Relaxed structures from a DFT study of the aqueous cleavage of the Si-O bond of C8H24O4Si4 (SMILES C[Si]1(C)O[Si](C)(C)O[Si:1](C)(C)[O:2][Si](C)(C)O1, between its mapped atoms) by OH⁻; 3 further explicit waters

They can include metastable forms and fragments. Learned potentials proposed many of the starting structures.

The reactants' complex (8 C, 31 H, 8 O and 4 Si atoms, charge -1, singlet), relaxed in B3LYP-D4 in a continuum of water:
51
pbc="F F F"
C -0.79 1.982 -3.209
Si 0.181 1.865 -1.635
C 1.514 3.146 -1.51
O 0.898 0.377 -1.498
Si 0.62 -1.246 -1.668
C 2.256 -2.097 -1.813
C -0.475 -1.573 -3.128
O -0.138 -1.761 -0.284
Si -1.418 -1.299 0.665
C -2.899 -0.961 -0.402
C -1.723 -2.623 1.918
O -0.979 0.088 1.462
Si -1.101 1.728 1.225
C -2.811 2.285 1.671
C 0.221 2.555 2.223
O -0.875 2.026 -0.38
O 2.856 -1.368 2.239
O 0.803 -0.596 3.682
O 3.105 0.616 0.534
O 1.673 -3.5 1.273
H -0.15 1.778 -4.082
H -1.623 1.262 -3.215
H -1.21 2.995 -3.32
H 2.248 3.025 -2.322
H 1.081 4.156 -1.587
H 2.046 3.073 -0.549
H 2.122 -3.189 -1.871
H 2.764 -1.766 -2.733
H 2.909 -1.873 -0.957
H -0.008 -1.198 -4.054
H -0.635 -2.658 -3.241
H -1.457 -1.091 -3.017
H -3.759 -0.669 0.221
H -2.706 -0.151 -1.121
H -3.177 -1.864 -0.97
H -1.954 -3.579 1.42
H -0.847 -2.775 2.567
H -2.582 -2.351 2.553
H -2.915 3.373 1.534
H -3.031 2.05 2.725
H -3.563 1.784 1.041
H 0.064 2.392 3.301
H 0.212 3.641 2.035
H 1.216 2.167 1.957
H 3.676 -1.523 2.729
H 0.17 -0.332 2.99
H 1.62 -0.892 3.164
H 2.381 0.516 -0.107
H 3.009 -0.158 1.18
H 2.173 -2.711 1.665
H 1.01 -3.075 0.701

The products' complex (8 C, 31 H, 8 O and 4 Si atoms, charge -1, singlet), relaxed in B3LYP-D4 in a continuum of water:
51
pbc="F F F"
C 3.131 2.397 -1.445
Si 2.52 1.05 -0.327
C 3.809 0.489 0.886
O 1.191 1.631 0.467
Si 0.22 1.483 1.803
C 1.214 0.891 3.255
C -0.551 3.147 2.092
O -0.933 0.362 1.496
Si -2.288 -0.045 0.613
C -2.703 -1.802 1.094
C -3.659 1.117 1.13
O -0.215 -1.471 -1.965
Si 1.273 -1.679 -1.296
C 1.16 -2.338 0.441
C 2.218 -2.815 -2.419
O 2.053 -0.219 -1.263
O -1.985 0.075 -0.973
O -2.192 -3.105 -2.989
O -0.751 2.326 -1.666
O -3.841 -0.851 -2.601
H 2.343 2.716 -2.145
H 3.996 2.052 -2.034
H 3.446 3.275 -0.857
H 3.442 -0.347 1.501
H 4.709 0.149 0.347
H 4.103 1.31 1.559
H 0.58 0.856 4.156
H 2.063 1.562 3.458
H 1.61 -0.121 3.076
H -1.112 3.479 1.203
H -1.25 3.11 2.943
H 0.221 3.903 2.312
H -1.888 -2.488 0.814
H -2.87 -1.895 2.18
H -3.619 -2.137 0.58
H -3.406 2.16 0.877
H -3.842 1.065 2.216
H -4.601 0.863 0.614
H 2.166 -2.483 0.867
H 0.608 -1.643 1.091
H 0.637 -3.308 0.456
H 3.239 -2.981 -2.039
H 1.719 -3.795 -2.494
H 2.295 -2.392 -3.435
H -0.902 -0.84 -1.529
H -2.885 -2.412 -2.91
H -1.396 -2.642 -2.642
H -0.015 2.307 -1.03
H -1.258 1.491 -1.441
H -4.64 -0.996 -2.073
H -3.166 -0.466 -1.956

An intermediate (8 C, 31 H, 8 O and 4 Si atoms, charge -1, singlet), relaxed in B3LYP-D4 in a continuum of water:
51
pbc="F F F"
C 3.795 -1.996 1.081
Si 2.275 -0.958 1.321
C 2.189 -0.202 3.014
O 2.278 0.264 0.207
Si 1.583 0.512 -1.275
C 2.104 -0.837 -2.441
C 2.123 2.195 -1.848
O -0.049 0.44 -1.123
Si -1.203 1.21 -0.13
C -0.539 2.41 1.173
C -3.023 0.798 -0.422
O -1.126 -0.189 1.091
Si -0.7 -1.756 1.057
C -1.296 -2.583 2.62
C -1.322 -2.676 -0.44
O 0.962 -1.909 1.042
O -1.364 2.609 -1.35
O -2.292 2.176 -3.758
O -2.42 0.521 3.344
O -1.341 -0.429 -3.475
H 3.823 -2.829 1.803
H 4.706 -1.392 1.222
H 3.82 -2.421 0.064
H 2.203 -0.986 3.789
H 3.047 0.468 3.192
H 1.264 0.384 3.134
H 1.704 -0.666 -3.452
H 3.203 -0.883 -2.511
H 1.741 -1.817 -2.09
H 1.829 2.971 -1.123
H 3.218 2.237 -1.968
H 1.662 2.44 -2.819
H -1.387 2.964 1.614
H 0.129 3.165 0.728
H -0.004 1.911 1.993
H -3.529 1.448 -1.151
H -3.567 0.862 0.535
H -3.115 -0.246 -0.76
H -0.987 -3.641 2.642
H -2.395 -2.548 2.697
H -0.876 -2.089 3.512
H -1.027 -3.738 -0.387
H -2.422 -2.633 -0.5
H -0.912 -2.252 -1.367
H -0.541 3.107 -1.451
H -1.959 2.362 -2.819
H -3.254 2.269 -3.709
H -1.94 0.263 2.509
H -2.458 1.487 3.312
H -0.867 -0.239 -2.637
H -1.747 0.44 -3.692
